Relaxed structures from a DFT study of one Ir atom on free-standing monolayer h-BN with a four-atom hole (one N and its three neighbours) whose 6 rim atoms are replaced by O

They can include metastable forms and reference structures, such as a clean host or a free molecule. Learned potentials proposed many of the starting structures, and made any amorphous part.

A slab (B33IrN29O6, net moment 3 μB), relaxed in r2SCAN+rVV10:
69
Lattice="14.9964 0 0 -7.4982 12.9873 0 0 0 14" pbc="T T F"
N 7.494 8.721 6.033
O -6.156 10.82 6.017
O 6.147 10.819 6.029
O -4.946 12.899 6.024
O 4.938 12.899 6.036
N 7.494 0 6.132
B 3.71 0.671 6.071
B 6.239 0.718 6.114
B 8.749 0.718 6.116
B 11.278 0.67 6.079
N 3.68 2.126 6.075
N 11.308 2.126 6.08
N 6.229 2.16 6.093
N 8.759 2.16 6.095
O -1.205 2.255 6.077
O 1.197 2.255 6.077
B -0.004 2.924 6.097
B 2.43 2.88 6.088
B 4.956 2.862 6.087
B 7.494 2.88 6.09
B 10.032 2.862 6.09
B 12.558 2.88 6.091
N -2.495 4.327 6.113
N 2.487 4.327 6.111
N 4.984 4.315 6.089
N 7.494 4.326 6.08
N 10.003 4.315 6.091
N -0.004 4.359 6.129
B 3.74 5.044 6.108
B 6.241 5.047 6.083
B 8.747 5.047 6.084
B 11.247 5.044 6.11
B -1.256 5.064 6.135
B 1.247 5.064 6.134
N 3.747 6.491 6.122
N 6.249 6.503 6.076
N 8.739 6.503 6.077
N 11.241 6.491 6.123
B -2.506 7.213 6.15
B 2.497 7.213 6.148
B 4.996 7.216 6.103
B 7.494 7.249 6.062
B 9.991 7.216 6.104
N -5.002 8.664 6.105
N 4.993 8.664 6.105
B -3.743 9.369 6.137
B 3.734 9.369 6.137
B 6.219 9.421 6.071
B 8.768 9.42 6.069
N -3.73 10.806 6.127
N 3.721 10.806 6.13
B -4.96 11.532 6.073
B -2.49 11.538 6.136
B 2.482 11.538 6.139
B 4.953 11.532 6.08
N -2.509 12.979 6.11
N 2.501 12.979 6.114
N -1.256 6.501 6.156
N 1.247 6.501 6.155
B -0.004 7.218 6.167
N -2.499 8.653 6.16
N -0.004 8.658 6.177
N 2.491 8.652 6.16
B -1.251 9.377 6.171
B 1.243 9.377 6.171
N -1.248 10.819 6.162
N 1.239 10.819 6.162
B -0.004 11.544 6.155
Ir 7.525 11.526 7.983

A slab (B33IrN29O6, net moment 3 μB), relaxed in r2SCAN+rVV10:
69
Lattice="14.9964 0 0 -7.4982 12.9873 0 0 0 14" pbc="T T F"
N 11.305 2.148 6.032
O -1.201 2.266 6.016
O 1.205 2.273 6.023
O 6.147 10.834 6.037
O 4.95 12.921 6.029
N 4.996 0.009 6.111
N 7.5 0.019 6.121
N 10.005 0.011 6.105
B 3.714 0.684 6.087
B 6.244 0.736 6.107
B 8.753 0.738 6.102
B 11.273 0.696 6.071
N 3.687 2.143 6.075
N 6.234 2.179 6.089
N 8.761 2.179 6.076
B 0.013 2.945 6.071
B 2.441 2.897 6.071
B 4.961 2.88 6.086
B 7.497 2.901 6.082
B 10.03 2.885 6.061
B 12.547 2.902 6.067
N -2.491 4.343 6.103
N 2.492 4.344 6.11
N 4.99 4.334 6.092
N 7.498 4.346 6.079
N 10.006 4.336 6.076
N 0 4.374 6.125
B -1.251 5.081 6.135
B 1.254 5.081 6.136
B 3.746 5.063 6.114
B 6.246 5.069 6.09
B 8.749 5.071 6.083
B 11.25 5.064 6.103
N -3.75 6.509 6.123
N 3.752 6.509 6.131
N 6.255 6.525 6.094
N 8.743 6.525 6.091
B -2.499 7.23 6.149
B 5.002 7.237 6.115
B 9.997 7.238 6.109
B 7.499 7.276 6.089
N -4.994 8.682 6.113
N 4.997 8.683 6.114
N 7.5 8.749 6.08
B -3.735 9.387 6.135
B 3.74 9.387 6.139
B 6.225 9.451 6.079
B 8.778 9.455 6.09
O -6.143 10.835 6.077
N -3.72 10.823 6.128
N 3.726 10.826 6.13
B -4.963 11.541 6.096
B 4.97 11.529 6.081
B -2.484 11.554 6.133
B 0.002 11.562 6.148
B 2.488 11.556 6.137
O -4.942 12.915 6.075
N -1.25 6.516 6.159
N 1.253 6.517 6.161
B 0.002 7.234 6.17
B 2.502 7.231 6.155
N -2.491 8.669 6.156
N 0.002 8.674 6.177
N 2.496 8.67 6.162
B -1.245 9.394 6.166
B 1.249 9.394 6.17
N -1.24 10.836 6.155
N 1.246 10.837 6.159
Ir 13.734 0.758 7.984

A slab (B33IrN29O6, net moment 1 μB), relaxed in r2SCAN+rVV10:
69
Lattice="14.9964 0 0 -7.4982 12.9873 0 0 0 14" pbc="T T F"
N 11.32 2.122 6.031
O -1.187 2.238 6.025
O 1.219 2.246 6.032
O 6.162 10.806 6.025
O 4.965 12.893 6.017
B 3.729 0.657 6.087
B 6.258 0.709 6.107
B 8.767 0.711 6.101
B 11.288 0.669 6.066
N 3.701 2.116 6.077
N 6.249 2.151 6.089
N 8.776 2.152 6.075
B 0.028 2.917 6.077
B 2.456 2.87 6.075
B 4.976 2.853 6.087
B 7.512 2.873 6.081
B 10.045 2.857 6.06
B 12.562 2.875 6.069
N -2.476 4.316 6.103
N 0.015 4.346 6.127
N 2.507 4.317 6.111
N 5.005 4.307 6.092
N 7.513 4.319 6.078
N 10.021 4.309 6.075
B 3.761 5.036 6.113
B 6.261 5.042 6.088
B 8.764 5.043 6.081
B 11.265 5.037 6.101
B -1.236 5.054 6.135
B 1.268 5.054 6.136
N -3.735 6.482 6.12
N 3.767 6.482 6.13
N 6.27 6.498 6.092
N 8.758 6.498 6.088
B -2.485 7.203 6.147
B 5.016 7.21 6.113
B 7.514 7.249 6.086
B 10.012 7.211 6.107
N -4.979 8.655 6.11
N 5.012 8.655 6.11
N 7.515 8.722 6.075
B -3.72 9.36 6.132
B 3.754 9.36 6.135
B 6.239 9.423 6.072
B 8.793 9.428 6.086
O -6.128 10.808 6.073
N -3.705 10.796 6.127
N 3.74 10.799 6.126
B -4.949 11.514 6.094
B -2.469 11.527 6.133
B 0.017 11.535 6.147
B 2.503 11.529 6.134
B 4.984 11.502 6.072
O -4.927 12.888 6.074
N -2.488 12.969 6.111
N 0.016 12.979 6.121
N 2.521 12.972 6.102
N -1.235 6.489 6.158
N 1.267 6.489 6.16
B 0.017 7.207 6.169
B 2.517 7.204 6.153
N -2.476 8.641 6.154
N 0.017 8.647 6.175
N 2.511 8.643 6.16
B -1.23 9.367 6.165
B 1.264 9.367 6.169
N -1.225 10.809 6.154
N 1.26 10.81 6.158
Ir 13.739 0.712 7.983

A slab (B33IrN29O6, net moment 3 μB), relaxed in r2SCAN+rVV10:
69
Lattice="14.9964 0 0 -7.4982 12.9873 0 0 0 14" pbc="T T F"
Ir -0.011 0.025 6.011
B 3.712 0.659 7.947
B 6.242 0.71 7.908
B 8.752 0.71 7.907
B 11.282 0.659 7.944
N 3.683 2.116 7.945
N 11.311 2.116 7.944
N 6.232 2.151 7.923
N 8.762 2.151 7.923
B -0.001 2.918 7.946
B 2.436 2.87 7.943
B 4.96 2.853 7.929
B 7.497 2.873 7.923
B 10.034 2.853 7.928
B 12.558 2.87 7.943
N -2.492 4.316 7.911
N -0.001 4.349 7.9
N 2.49 4.317 7.911
N 4.988 4.307 7.923
N 7.497 4.319 7.927
N 10.006 4.307 7.922
B 3.744 5.036 7.908
B 6.245 5.042 7.923
B 8.749 5.042 7.923
B 11.25 5.036 7.908
B -1.253 5.055 7.891
B 1.251 5.055 7.891
N -1.252 6.491 7.868
N 1.25 6.491 7.868
N 3.75 6.482 7.894
N 6.253 6.497 7.923
N 8.741 6.497 7.923
N 11.244 6.482 7.894
B -2.502 7.204 7.874
B -0.001 7.208 7.859
B 2.5 7.204 7.874
B 4.999 7.21 7.908
B 7.497 7.249 7.93
B 9.995 7.21 7.908
N -2.495 8.642 7.867
N -0.001 8.648 7.851
N 2.493 8.643 7.867
N -4.997 8.656 7.913
N 4.995 8.656 7.911
N 7.497 8.722 7.946
B -3.739 9.36 7.89
B -1.248 9.367 7.859
B 1.246 9.367 7.858
B 3.736 9.36 7.889
B 6.221 9.426 7.945
B 8.774 9.426 7.947
N -3.724 10.797 7.9
N -1.244 10.81 7.867
N 1.241 10.81 7.867
N 3.721 10.797 7.898
B -2.487 11.528 7.891
B -0.001 11.535 7.873
B 2.484 11.528 7.889
B 4.962 11.513 7.947
N -2.506 12.97 7.913
N -0.001 12.979 7.893
N 2.504 12.97 7.911
O -1.201 2.245 7.979
O 1.199 2.244 7.977
O -6.146 10.809 7.986
O 6.144 10.81 7.981
B -4.964 11.513 7.951
O -4.946 12.888 7.989
O 4.943 12.889 7.982

A slab (B33IrN29O6, net moment 1 μB), relaxed in r2SCAN+rVV10:
69
Lattice="14.9964 0 0 -7.4982 12.9873 0 0 0 14" pbc="T T F"
N 7.497 8.734 6.031
O -6.153 10.833 6.018
O 6.15 10.833 6.024
O -4.944 12.912 6.026
O 4.941 12.912 6.032
N 4.992 0.005 6.111
N 7.497 0.013 6.131
N 10.002 0.005 6.113
B 3.713 0.684 6.073
B 6.242 0.732 6.114
B 8.752 0.732 6.115
B 11.281 0.684 6.076
N 3.683 2.14 6.076
N 11.311 2.14 6.078
N 6.232 2.173 6.093
N 8.762 2.173 6.093
O -1.202 2.268 6.075
O 1.2 2.268 6.074
B -0.001 2.937 6.095
B 2.433 2.893 6.087
B 4.959 2.875 6.087
B 7.497 2.893 6.089
B 10.035 2.875 6.088
B 12.561 2.893 6.088
N -2.492 4.34 6.112
N 2.49 4.34 6.111
N 4.987 4.328 6.089
N 7.497 4.339 6.079
N 10.006 4.328 6.09
N -0.001 4.372 6.128
B -1.253 5.077 6.134
B 1.25 5.077 6.134
B 3.743 5.057 6.108
B 6.244 5.06 6.082
B 8.75 5.061 6.082
B 11.25 5.058 6.108
N -3.753 6.504 6.122
N 3.75 6.504 6.122
N 6.252 6.516 6.076
N 8.742 6.516 6.075
B -2.503 7.226 6.149
B 2.5 7.226 6.149
B 4.999 7.229 6.102
B 9.994 7.229 6.102
B 7.497 7.262 6.061
N -4.999 8.677 6.103
N 4.996 8.677 6.104
B -3.74 9.382 6.135
B 3.737 9.382 6.136
B 6.223 9.433 6.069
B 8.771 9.434 6.067
N -3.727 10.819 6.126
N 3.724 10.819 6.128
B -4.958 11.545 6.073
B 4.955 11.545 6.077
B -2.488 11.551 6.136
B 2.485 11.551 6.138
N -1.253 6.514 6.156
N 1.25 6.514 6.156
B -0.001 7.231 6.167
N -2.497 8.666 6.159
N -0.001 8.671 6.177
N 2.494 8.666 6.16
B -1.249 9.39 6.17
B 1.246 9.39 6.171
N -1.245 10.832 6.161
N 1.242 10.832 6.162
B -0.001 11.558 6.155
Ir 7.5 11.534 7.981
